Relaxed structures: Cmcm ZrGe2(001) on Fm-3m Cu(100)

2 cells of ZrGe2(001) on 9 of Cu(100), with [100] along [011]; the film is strained by +4.0% and −4.4% in the plane and +0.3% along its normal. The learned potential PET-MAD placed the film on the substrate, for up to three pairs of terminations. DFT then relaxed up to 6 Å on each side of the interface, with the rest of the substrate held and the rest of the film rigid, and the same atoms of each slab alone.

The interface (63 Cu, 28 Ge and 14 Zr atoms), relaxed in r2SCAN+rVV10:
105
Lattice="-7.5718 0 0 -2.5239 -7.5718 0 0 0 38.4" pbc="T T F"
Cu -7.572 -5.049 7.184
Cu -5.048 -5.049 7.184
Cu -2.524 -5.049 7.184
Cu -7.572 -2.525 7.184
Cu -5.048 -2.525 7.184
Cu -2.524 -2.525 7.184
Cu -5.048 -0.001 7.184
Cu -2.524 -0.001 7.184
Cu 0 -0.001 7.184
Cu -8.834 -6.311 8.902
Cu -6.311 -6.311 8.902
Cu -3.787 -6.311 8.902
Cu -6.311 -3.787 8.902
Cu -3.787 -3.787 8.902
Cu -1.263 -3.787 8.902
Cu -6.311 -1.263 8.902
Cu -3.787 -1.263 8.902
Cu -1.263 -1.263 8.902
Cu -7.571 -7.571 10.68
Cu -5.047 -7.571 10.68
Cu -2.523 -7.571 10.68
Cu -7.571 -5.047 10.68
Cu -5.047 -5.047 10.68
Cu -2.523 -5.047 10.68
Cu -7.571 -2.523 10.68
Cu -5.047 -2.523 10.68
Cu -2.523 -2.523 10.68
Cu -8.834 -6.31 12.433
Cu -6.31 -6.31 12.433
Cu -3.786 -6.31 12.433
Cu -6.31 -3.786 12.433
Cu -3.786 -3.786 12.433
Cu -1.262 -3.786 12.433
Cu -6.31 -1.262 12.433
Cu -3.786 -1.262 12.433
Cu -1.262 -1.262 12.433
Cu -7.564 -7.562 14.224
Cu -2.526 -7.558 14.226
Cu -5.042 -5.056 14.208
Cu -7.574 -5.047 14.201
Cu -2.528 -5.035 14.204
Cu -7.588 -2.537 14.216
Cu -5.032 -2.539 14.221
Cu -2.523 -2.524 14.234
Cu -2.519 0.001 14.231
Cu -6.303 -1.277 15.929
Cu -6.291 -6.296 16.007
Cu -3.776 -6.275 16.036
Cu -8.831 -6.246 15.983
Cu -6.321 -3.827 15.97
Cu -3.782 -3.816 16.034
Cu -1.291 -3.814 16.032
Cu -3.773 -1.262 16.014
Cu -1.261 -1.259 16.001
Cu -10.024 -7.57 17.687
Cu -7.589 -7.559 17.674
Cu -7.567 -2.53 17.689
Cu -5.077 -2.529 17.721
Cu -2.53 -2.51 17.784
Cu -2.489 -0.035 17.789
Cu -7.568 -5.027 17.914
Cu -5.087 -5.008 17.857
Cu -2.561 -5.086 18.037
Ge -8.662 -6.543 19.643
Ge -6.405 -3.436 19.685
Ge -4.807 -6.484 19.831
Ge -2.651 -3.452 19.92
Zr -4.269 -1.172 19.98
Zr -0.674 -1.218 19.984
Zr -2.833 -5.65 21.675
Zr -6.655 -5.626 21.663
Ge -8.347 -3.449 21.663
Ge -4.589 -3.44 21.653
Ge -6.251 -0.545 21.713
Ge -2.478 -0.531 21.837
Ge -8.56 -6.354 23.582
Ge -4.771 -6.317 23.591
Ge -6.445 -3.462 23.584
Ge -2.665 -3.464 23.571
Zr -4.411 -1.266 23.632
Zr -0.596 -1.259 23.63
Zr -6.626 -5.617 25.494
Zr -2.841 -5.617 25.494
Ge -8.372 -3.447 25.493
Ge -4.586 -3.447 25.493
Ge -6.272 -0.529 25.494
Ge -2.486 -0.529 25.494
Zr -4.407 -1.289 27.335
Zr -0.621 -1.289 27.335
Ge -8.551 -6.332 27.38
Ge -4.765 -6.332 27.38
Ge -6.439 -3.466 27.386
Ge -2.653 -3.466 27.386
Ge -6.269 -0.52 29.202
Ge -2.483 -0.52 29.202
Zr -6.645 -5.652 29.329
Zr -2.859 -5.652 29.329
Ge -8.351 -3.436 29.367
Ge -4.565 -3.436 29.367
Zr -4.399 -1.211 31.03
Zr -0.613 -1.211 31.03
Ge -6.427 -3.409 31.15
Ge -2.642 -3.409 31.15
Ge -8.696 -6.69 31.296
Ge -4.91 -6.69 31.296

The strained slab of Cmcm ZrGe2(001) alone (28 Ge and 14 Zr atoms), relaxed in r2SCAN+rVV10:
42
Lattice="-7.5718 0 0 -2.5239 -7.5718 0 0 0 25.6" pbc="T T F"
Ge -8.715 -6.701 7.027
Ge -4.929 -6.701 7.027
Ge -6.421 -3.422 7.133
Ge -2.635 -3.422 7.133
Zr -4.389 -1.187 7.269
Zr -0.603 -1.187 7.269
Ge -8.363 -3.447 8.903
Ge -4.577 -3.447 8.903
Zr -6.653 -5.665 8.952
Zr -2.867 -5.665 8.952
Ge -6.253 -0.549 9.091
Ge -2.467 -0.549 9.091
Ge -8.569 -6.346 10.886
Ge -4.783 -6.346 10.886
Ge -6.437 -3.475 10.894
Ge -2.651 -3.475 10.894
Zr -4.394 -1.269 10.944
Zr -0.608 -1.269 10.944
Zr -6.617 -5.619 12.802
Zr -2.831 -5.619 12.802
Ge -8.363 -3.448 12.8
Ge -4.577 -3.448 12.8
Ge -6.263 -0.53 12.801
Ge -2.477 -0.53 12.801
Zr -4.398 -1.291 14.643
Zr -0.612 -1.291 14.643
Ge -8.541 -6.333 14.687
Ge -4.755 -6.333 14.687
Ge -6.43 -3.468 14.694
Ge -2.644 -3.468 14.694
Ge -6.26 -0.522 16.509
Ge -2.474 -0.522 16.509
Zr -6.636 -5.654 16.637
Zr -2.85 -5.654 16.637
Ge -8.341 -3.438 16.675
Ge -4.556 -3.438 16.675
Zr -4.389 -1.213 18.337
Zr -0.604 -1.213 18.337
Ge -6.418 -3.41 18.458
Ge -2.632 -3.41 18.458
Ge -8.687 -6.692 18.604
Ge -4.901 -6.692 18.604
